Relaxed structures from a DFT study of SiH2I2 adsorbed on β-Si3N4(0001) with 6.0 NH2 and 6.0 NH per nm²

They can include metastable forms and reference structures, such as a clean host or a free molecule. Learned potentials proposed many of the starting structures, and made any amorphous part.

A slab (H47I2N69Si46), relaxed in r2SCAN+rVV10 with the first 60 atoms held:
164
Lattice="13.1581 0 0 -6.5791 11.3953 0 0 0 30" pbc="T T F"
H 10.907 0.976 5
H 6.859 1.361 5
H 1.971 1.461 5
H 4.328 4.775 5
H 0.28 5.159 5
H 8.55 5.26 5
H -2.251 8.573 5
H 6.859 8.957 5
H 1.971 9.058 5
H 4.546 1.866 5.36
H -0.657 2.727 5.36
H 9.268 3.005 5.359
H -2.033 5.664 5.36
H 5.922 6.525 5.36
H 2.689 6.803 5.359
H 4.546 9.463 5.36
H -0.657 10.323 5.36
H -3.89 10.602 5.359
N 8.772 0 6.197
Si 10.487 0.212 6.197
Si 7.731 1.379 6.197
Si 1.52 2.207 6.197
N -0.203 2.392 6.197
N 4.609 2.426 6.197
N 8.752 2.779 6.197
N 2.193 3.798 6.197
Si 3.908 4.011 6.197
Si 1.152 5.177 6.197
Si 8.099 6.006 6.197
N -1.97 6.225 6.197
N 6.376 6.191 6.197
N 2.173 6.577 6.197
N -4.386 7.597 6.197
Si -2.672 7.809 6.197
Si 7.731 8.975 6.197
Si 1.52 9.804 6.197
N -0.203 9.989 6.197
N 4.609 10.023 6.197
N -4.406 10.375 6.197
N 4.386 0 7.649
N 10.985 1.02 7.649
N 1.97 1.372 7.649
N 6.782 1.406 7.649
Si 5.059 1.591 7.649
Si -1.152 2.42 7.649
Si 9.251 3.586 7.649
N -2.193 3.799 7.649
N 4.406 4.818 7.649
N 0.203 5.205 7.649
N 8.549 5.171 7.649
Si -1.52 5.389 7.649
Si 5.427 6.218 7.649
Si 2.672 7.384 7.649
N 4.386 7.597 7.649
N -2.173 8.617 7.649
N 1.97 8.969 7.649
N 6.782 9.003 7.649
Si 5.059 9.188 7.649
Si -1.152 10.017 7.649
Si -3.908 11.183 7.649
N 8.769 0.002 9.132
Si 10.492 0.206 9.105
Si 7.736 1.395 9.105
Si 1.505 2.206 9.104
N -0.22 2.389 9.095
N 4.619 2.412 9.096
N 8.758 2.795 9.095
N 2.192 3.797 9.129
Si 3.913 3.997 9.102
Si 1.157 5.184 9.102
Si 8.088 6.007 9.103
N -1.962 6.213 9.094
N 6.362 6.191 9.094
N 2.181 6.587 9.089
N -4.384 7.598 9.13
Si -2.663 7.798 9.105
Si 7.739 8.986 9.104
Si 1.506 9.81 9.086
N -0.219 9.986 9.099
N 4.613 10.01 9.101
N -4.397 10.389 9.097
Si 2.677 7.387 10.543
N 1.969 8.972 10.534
N 10.973 1.013 10.556
N 1.956 1.378 10.556
N 6.798 1.418 10.562
Si 5.078 1.588 10.56
Si -1.166 2.41 10.557
Si 9.248 3.604 10.557
N -2.192 3.803 10.646
N 4.409 4.803 10.553
N 0.213 5.224 10.554
N 8.531 5.177 10.557
Si -1.506 5.389 10.557
Si 5.421 6.201 10.554
N -2.166 8.598 10.563
N 6.798 9.008 10.561
Si 5.079 9.185 10.557
Si -1.162 10.001 10.564
Si -3.91 11.201 10.559
N 4.392 7.594 10.652
N -2.187 11.393 10.657
N -0.152 2.423 11.931
N 4.557 2.457 11.933
N 8.758 2.73 11.937
N 6.425 6.21 11.936
N -2.016 6.255 11.94
N 2.183 6.516 11.927
N 4.563 10.067 11.929
N -4.411 10.329 11.94
Si 10.491 0.251 12.044
Si 7.714 1.385 12.039
Si 1.541 2.211 12.022
Si 3.895 4.027 12.018
Si 1.137 5.159 12.02
Si 8.12 5.999 12.029
Si -2.683 7.826 12.031
Si 7.732 8.961 12.023
Si 1.549 9.841 11.951
N -0.142 10.006 11.952
N 8.777 0.008 12.2
N 2.191 3.804 12.175
N 8.768 7.593 12.182
H 4.154 1.827 12.626
H 9.501 2.707 12.635
H -0.498 3.086 12.624
H -2.421 5.619 12.627
H 2.953 6.412 12.59
H -3.659 10.289 12.629
H -0.46 10.709 12.624
H 6.038 6.816 12.653
H 4.757 9.571 12.79
H 2.919 8.472 13.313
N 10.935 1.137 13.434
N 6.707 1.323 13.425
N 2.108 1.392 13.428
N 4.327 4.94 13.422
N 0.148 5.105 13.429
N 8.677 5.18 13.436
N -2.264 8.736 13.432
N 1.99 8.876 13.42
H 6.029 2.064 13.521
H 1.373 8.064 13.46
N 6.745 8.953 13.458
H 1.817 0.439 13.587
H 11.896 1.396 13.588
H 8.374 4.235 13.618
H 5.309 5.079 13.609
H -0.534 5.836 13.569
H -1.303 8.988 13.605
H 6.42 9.852 13.789
H 7.169 8.461 14.233
H 10.424 0.999 14.298
H 7.187 1.163 14.306
H 2.093 1.931 14.282
H 3.838 4.672 14.265
H 0.635 4.894 14.289
H 8.72 5.725 14.285
H -2.733 8.472 14.287
H 3.42 10.261 14.748
H 0.634 10.384 14.75
Si 2.01 9.955 15.063
I 1.922 8.035 16.624
I 8.712 0.703 16.708

A slab (H47I2N69Si46), relaxed in r2SCAN+rVV10 with the first 60 atoms held:
164
Lattice="13.1581 0 0 -6.5791 11.3953 0 0 0 30" pbc="T T F"
H 10.907 0.976 5
H 6.859 1.361 5
H 1.971 1.461 5
H 4.328 4.775 5
H 0.28 5.159 5
H 8.55 5.26 5
H -2.251 8.573 5
H 6.859 8.957 5
H 1.971 9.058 5
H 4.546 1.866 5.36
H -0.657 2.727 5.36
H 9.268 3.005 5.359
H -2.033 5.664 5.36
H 5.922 6.525 5.36
H 2.689 6.803 5.359
H 4.546 9.463 5.36
H -0.657 10.323 5.36
H -3.89 10.602 5.359
N 8.772 0 6.197
Si 10.487 0.212 6.197
Si 7.731 1.379 6.197
Si 1.52 2.207 6.197
N -0.203 2.392 6.197
N 4.609 2.426 6.197
N 8.752 2.779 6.197
N 2.193 3.798 6.197
Si 3.908 4.011 6.197
Si 1.152 5.177 6.197
Si 8.099 6.006 6.197
N -1.97 6.225 6.197
N 6.376 6.191 6.197
N 2.173 6.577 6.197
N -4.386 7.597 6.197
Si -2.672 7.809 6.197
Si 7.731 8.975 6.197
Si 1.52 9.804 6.197
N -0.203 9.989 6.197
N 4.609 10.023 6.197
N -4.406 10.375 6.197
N 4.386 0 7.649
N 10.985 1.02 7.649
N 1.97 1.372 7.649
N 6.782 1.406 7.649
Si 5.059 1.591 7.649
Si -1.152 2.42 7.649
Si 9.251 3.586 7.649
N -2.193 3.799 7.649
N 4.406 4.818 7.649
N 0.203 5.205 7.649
N 8.549 5.171 7.649
Si -1.52 5.389 7.649
Si 5.427 6.218 7.649
Si 2.672 7.384 7.649
N 4.386 7.597 7.649
N -2.173 8.617 7.649
N 1.97 8.969 7.649
N 6.782 9.003 7.649
Si 5.059 9.188 7.649
Si -1.152 10.017 7.649
Si -3.908 11.183 7.649
N 8.773 0 9.13
Si 10.493 0.201 9.103
Si 7.739 1.391 9.102
Si 1.506 2.208 9.102
N -0.219 2.392 9.095
N 4.618 2.414 9.093
N 8.761 2.792 9.095
N 2.194 3.799 9.131
Si 3.914 3.999 9.101
Si 1.159 5.189 9.103
Si 8.085 6.006 9.102
N -1.962 6.211 9.095
N 6.359 6.192 9.095
N 2.182 6.591 9.098
N -4.387 7.597 9.13
Si -2.665 7.796 9.101
Si 7.737 8.986 9.101
Si 1.506 9.805 9.102
N -0.218 9.988 9.092
N 4.617 10.009 9.097
N -4.402 10.39 9.094
Si -1.168 10.006 10.549
N 4.383 0 10.637
N 10.992 1.003 10.557
N 1.95 1.378 10.557
N 6.795 1.421 10.555
Si 5.076 1.583 10.55
Si -1.161 2.409 10.558
Si 9.247 3.601 10.557
N -2.192 3.798 10.648
N 4.413 4.801 10.557
N 0.218 5.217 10.557
N 8.532 5.174 10.556
Si -1.502 5.384 10.556
Si 5.416 6.208 10.557
Si 2.664 7.402 10.561
N -2.168 8.598 10.554
N 1.949 8.975 10.56
N 6.794 9.014 10.558
Si 5.074 9.185 10.559
Si -3.914 11.201 10.553
N 4.385 7.598 10.66
N -0.155 2.424 11.938
N 4.557 2.441 11.931
N 8.752 2.726 11.939
N -2.013 6.25 11.937
N 6.428 6.22 11.935
N 2.17 6.523 11.942
N -0.168 10.027 11.929
N 4.564 10.053 11.943
N -4.399 10.321 11.935
Si 10.475 0.232 12.022
Si 7.722 1.364 12.02
Si 1.539 2.21 12.022
Si 3.901 4.016 12.013
Si 1.141 5.158 12.024
Si 8.123 6.006 12.021
Si -2.675 7.823 12.02
Si 7.734 8.957 12.011
Si 1.523 9.813 12.018
N 8.771 0.001 12.178
N 2.199 3.801 12.185
N -4.38 7.595 12.18
H 4.138 1.809 12.613
H 9.508 2.678 12.623
H -0.495 3.097 12.625
H -2.422 5.618 12.625
H 2.901 6.508 12.648
H 6.079 6.872 12.634
H 4.154 9.427 12.634
H -3.642 10.278 12.616
H -0.51 10.698 12.616
N 10.911 1.136 13.427
N 6.722 1.29 13.426
N 2.102 1.381 13.43
N 4.412 4.864 13.443
N 0.14 5.082 13.429
N 8.675 5.178 13.431
N -2.239 8.725 13.428
N 6.751 8.924 13.446
N 2.03 8.986 13.446
H 5.419 4.947 13.523
H 6.125 9.715 13.539
H 1.788 0.432 13.571
H 11.893 1.339 13.554
H 6.047 2.027 13.564
H 8.379 4.223 13.569
H -0.523 5.833 13.56
H 1.659 8.06 13.604
H -1.261 8.935 13.564
H 4.215 7.684 13.808
H 10.506 0.777 14.282
H 7.212 1.07 14.282
H 2.04 1.919 14.283
H 4.027 4.443 14.281
H 0.658 4.906 14.28
H 8.63 5.713 14.287
H -2.667 8.399 14.283
H 7.322 8.85 14.281
H 1.982 9.545 14.288
Si 4.557 7.445 15.206
H 5.784 6.665 15.46
I 2.682 6.298 16.334
I 4.786 9.615 16.361

A slab (H47I2N69Si46), relaxed in r2SCAN+rVV10 with the first 60 atoms held:
164
Lattice="13.1581 0 0 -6.5791 11.3953 0 0 0 30" pbc="T T F"
H 10.907 0.976 5
H 6.859 1.361 5
H 1.971 1.461 5
H 4.328 4.775 5
H 0.28 5.159 5
H 8.55 5.26 5
H -2.251 8.573 5
H 6.859 8.957 5
H 1.971 9.058 5
H 4.546 1.866 5.36
H -0.657 2.727 5.36
H 9.268 3.005 5.359
H -2.033 5.664 5.36
H 5.922 6.525 5.36
H 2.689 6.803 5.359
H 4.546 9.463 5.36
H -0.657 10.323 5.36
H -3.89 10.602 5.359
N 8.772 0 6.197
Si 10.487 0.212 6.197
Si 7.731 1.379 6.197
Si 1.52 2.207 6.197
N -0.203 2.392 6.197
N 4.609 2.426 6.197
N 8.752 2.779 6.197
N 2.193 3.798 6.197
Si 3.908 4.011 6.197
Si 1.152 5.177 6.197
Si 8.099 6.006 6.197
N -1.97 6.225 6.197
N 6.376 6.191 6.197
N 2.173 6.577 6.197
N -4.386 7.597 6.197
Si -2.672 7.809 6.197
Si 7.731 8.975 6.197
Si 1.52 9.804 6.197
N -0.203 9.989 6.197
N 4.609 10.023 6.197
N -4.406 10.375 6.197
N 4.386 0 7.649
N 10.985 1.02 7.649
N 1.97 1.372 7.649
N 6.782 1.406 7.649
Si 5.059 1.591 7.649
Si -1.152 2.42 7.649
Si 9.251 3.586 7.649
N -2.193 3.799 7.649
N 4.406 4.818 7.649
N 0.203 5.205 7.649
N 8.549 5.171 7.649
Si -1.52 5.389 7.649
Si 5.427 6.218 7.649
Si 2.672 7.384 7.649
N 4.386 7.597 7.649
N -2.173 8.617 7.649
N 1.97 8.969 7.649
N 6.782 9.003 7.649
Si 5.059 9.188 7.649
Si -1.152 10.017 7.649
Si -3.908 11.183 7.649
Si 10.494 0.201 9.103
Si 7.74 1.388 9.103
Si 1.505 2.208 9.098
N -0.219 2.387 9.097
N 4.612 2.413 9.096
N 8.761 2.791 9.093
N 2.19 3.795 9.134
Si 3.912 4.002 9.102
Si 1.158 5.19 9.105
Si 8.084 6.008 9.101
N -1.958 6.212 9.096
N 6.359 6.191 9.094
N 2.179 6.591 9.096
N -4.387 7.599 9.127
Si -2.666 7.797 9.102
Si 7.735 8.985 9.101
Si 1.508 9.804 9.104
N -0.218 9.987 9.095
N 4.618 10.011 9.095
N -4.401 10.389 9.093
N 2.196 11.394 9.127
N 4.393 4.816 10.55
Si -3.899 11.189 10.547
N 4.391 -0.001 10.645
N 10.991 1.003 10.559
N 1.954 1.369 10.563
N 6.8 1.411 10.555
Si 5.085 1.588 10.551
Si -1.171 2.41 10.555
Si 9.244 3.605 10.553
N -2.194 3.801 10.647
N 0.22 5.213 10.563
N 8.535 5.179 10.552
Si -1.5 5.387 10.56
Si 5.413 6.211 10.555
Si 2.665 7.401 10.56
N -2.173 8.6 10.556
N 1.948 8.973 10.559
N 6.791 9.023 10.556
Si 5.07 9.189 10.561
Si -1.16 10 10.556
N 4.383 7.602 10.651
N -0.158 2.442 11.938
N 4.569 2.479 11.91
N 8.742 2.736 11.931
N 6.425 6.218 11.93
N -2.001 6.252 11.944
N 2.173 6.523 11.942
N -0.163 10.008 11.942
N 4.56 10.057 11.943
N -4.396 10.316 11.94
Si 10.462 0.232 12.024
Si 7.724 1.37 12.029
Si 1.535 2.241 11.987
Si 3.909 4.044 12.026
Si 1.142 5.168 12.034
Si 8.119 6.004 12.02
Si -2.675 7.819 12.025
Si 7.719 8.945 12.016
Si 1.532 9.802 12.028
N 2.201 3.796 12.198
N -4.383 7.594 12.168
N 2.181 11.393 12.17
H 9.482 2.709 12.631
H -0.484 3.155 12.594
H -2.409 5.622 12.634
H 2.917 6.499 12.639
H 6.079 6.877 12.626
H 4.138 9.425 12.625
H -3.596 10.177 12.565
H 4.586 1.913 12.748
H -0.544 10.62 12.658
H 1.486 0.266 13.092
N 10.877 1.148 13.422
N 6.755 1.366 13.446
N 4.349 4.938 13.425
N 0.157 5.066 13.446
N 8.683 5.186 13.428
N -2.28 8.739 13.423
N 6.73 8.895 13.424
N 2.095 8.983 13.438
N 1.756 1.196 13.47
H 4.155 0.465 13.641
H 11.836 1.414 13.574
H 8.371 4.242 13.6
H 5.326 5.151 13.562
H -0.5 5.811 13.628
H 1.766 8.041 13.59
H -1.322 8.963 13.646
H 6.03 9.61 13.554
H 6.31 2.214 13.761
H 1.004 1.494 14.091
H 7.024 0.798 14.237
H 10.412 0.888 14.28
H 3.917 4.613 14.28
H 0.66 4.805 14.284
H 8.677 5.736 14.276
H -2.786 8.515 14.269
H 7.208 8.677 14.287
H 2.018 9.527 14.288
Si 3.203 0.57 14.753
H -4.292 10.88 15.155
I 2.952 2.654 16.102
I -1.437 10.911 16.321

A slab (H47I2N69Si46), relaxed in r2SCAN+rVV10 with the first 60 atoms held:
164
Lattice="13.1581 0 0 -6.5791 11.3953 0 0 0 30" pbc="T T F"
H 10.907 0.976 5
H 6.859 1.361 5
H 1.971 1.461 5
H 4.328 4.775 5
H 0.28 5.159 5
H 8.55 5.26 5
H -2.251 8.573 5
H 6.859 8.957 5
H 1.971 9.058 5
H 4.546 1.866 5.36
H -0.657 2.727 5.36
H 9.268 3.005 5.359
H -2.033 5.664 5.36
H 5.922 6.525 5.36
H 2.689 6.803 5.359
H 4.546 9.463 5.36
H -0.657 10.323 5.36
H -3.89 10.602 5.359
N 8.772 0 6.197
Si 10.487 0.212 6.197
Si 7.731 1.379 6.197
Si 1.52 2.207 6.197
N -0.203 2.392 6.197
N 4.609 2.426 6.197
N 8.752 2.779 6.197
N 2.193 3.798 6.197
Si 3.908 4.011 6.197
Si 1.152 5.177 6.197
Si 8.099 6.006 6.197
N -1.97 6.225 6.197
N 6.376 6.191 6.197
N 2.173 6.577 6.197
N -4.386 7.597 6.197
Si -2.672 7.809 6.197
Si 7.731 8.975 6.197
Si 1.52 9.804 6.197
N -0.203 9.989 6.197
N 4.609 10.023 6.197
N -4.406 10.375 6.197
N 4.386 0 7.649
N 10.985 1.02 7.649
N 1.97 1.372 7.649
N 6.782 1.406 7.649
Si 5.059 1.591 7.649
Si -1.152 2.42 7.649
Si 9.251 3.586 7.649
N -2.193 3.799 7.649
N 4.406 4.818 7.649
N 0.203 5.205 7.649
N 8.549 5.171 7.649
Si -1.52 5.389 7.649
Si 5.427 6.218 7.649
Si 2.672 7.384 7.649
N 4.386 7.597 7.649
N -2.173 8.617 7.649
N 1.97 8.969 7.649
N 6.782 9.003 7.649
Si 5.059 9.188 7.649
Si -1.152 10.017 7.649
Si -3.908 11.183 7.649
N 8.771 0.001 9.131
Si 10.493 0.2 9.102
Si 7.738 1.39 9.101
Si 1.507 2.208 9.101
N -0.218 2.389 9.094
N 4.616 2.412 9.096
N 8.758 2.792 9.093
N 2.193 3.798 9.131
Si 3.914 3.999 9.103
Si 1.16 5.189 9.102
Si 8.084 6.007 9.102
N -1.962 6.212 9.092
N 6.36 6.191 9.095
N 2.181 6.591 9.095
N -4.386 7.598 9.13
Si -2.665 7.797 9.102
Si 7.737 8.987 9.103
Si 1.505 9.805 9.103
N -0.22 9.989 9.098
N 4.617 10.01 9.095
N -4.398 10.39 9.097
Si -1.503 5.381 10.55
N 10.989 1.001 10.557
N 1.954 1.377 10.558
N 6.793 1.421 10.557
Si 5.073 1.587 10.557
Si -1.165 2.406 10.553
Si 9.249 3.604 10.551
N -2.191 3.796 10.637
N 4.411 4.802 10.556
N 0.217 5.219 10.555
N 8.53 5.174 10.555
Si 5.416 6.208 10.557
Si 2.667 7.402 10.556
N 4.386 7.598 10.649
N -2.168 8.596 10.56
N 1.952 8.976 10.557
N 6.794 9.018 10.557
Si 5.074 9.185 10.558
Si -1.163 10.002 10.561
Si -3.913 11.197 10.56
N -2.193 11.394 10.66
N -0.16 2.425 11.935
N 4.558 2.457 11.935
N 8.765 2.726 11.931
N -2.021 6.237 11.93
N 6.421 6.217 11.939
N 2.173 6.526 11.937
N -0.155 10.014 11.942
N 4.558 10.05 11.939
N -4.408 10.321 11.943
Si 10.475 0.228 12.023
Si 7.73 1.37 12.013
Si 1.534 2.219 12.012
Si 3.895 4.031 12.021
Si 1.141 5.167 12.02
Si 8.116 6.005 12.02
Si -2.681 7.808 12.018
Si 7.72 8.956 12.022
Si 1.541 9.805 12.024
N 8.767 0.004 12.186
N 2.191 3.804 12.18
N -4.387 7.595 12.178
H 4.168 1.829 12.634
H 9.522 2.679 12.613
H -0.501 3.103 12.616
H -2.432 5.605 12.615
H 2.926 6.487 12.624
H 6.084 6.895 12.623
H 4.145 9.418 12.625
H -3.66 10.276 12.633
H -0.508 10.655 12.648
N 10.912 1.13 13.43
N 2.055 1.384 13.446
N 6.74 1.389 13.444
N 4.336 4.924 13.431
N 0.142 5.094 13.428
N 8.68 5.177 13.427
N -2.218 8.663 13.444
N 6.719 8.882 13.428
N 2.107 8.975 13.428
H 1.687 0.444 13.536
H 6.166 2.221 13.523
H 11.891 1.334 13.57
H 8.379 4.223 13.566
H 5.31 5.146 13.57
H -0.529 5.836 13.563
H 1.789 8.025 13.557
H -1.23 8.806 13.599
H 6.053 9.63 13.556
H -2.18 11.21 13.816
H 10.477 0.807 14.284
H 7.299 1.269 14.281
H 1.833 1.912 14.282
H 3.894 4.618 14.287
H 0.638 4.887 14.283
H 8.627 5.712 14.282
H -2.674 8.343 14.288
H 7.234 8.71 14.282
H 1.998 9.509 14.28
Si 4.436 0.226 15.215
H 4.499 1.677 15.471
I -0.212 10.569 16.341
I -4.139 10.736 16.367
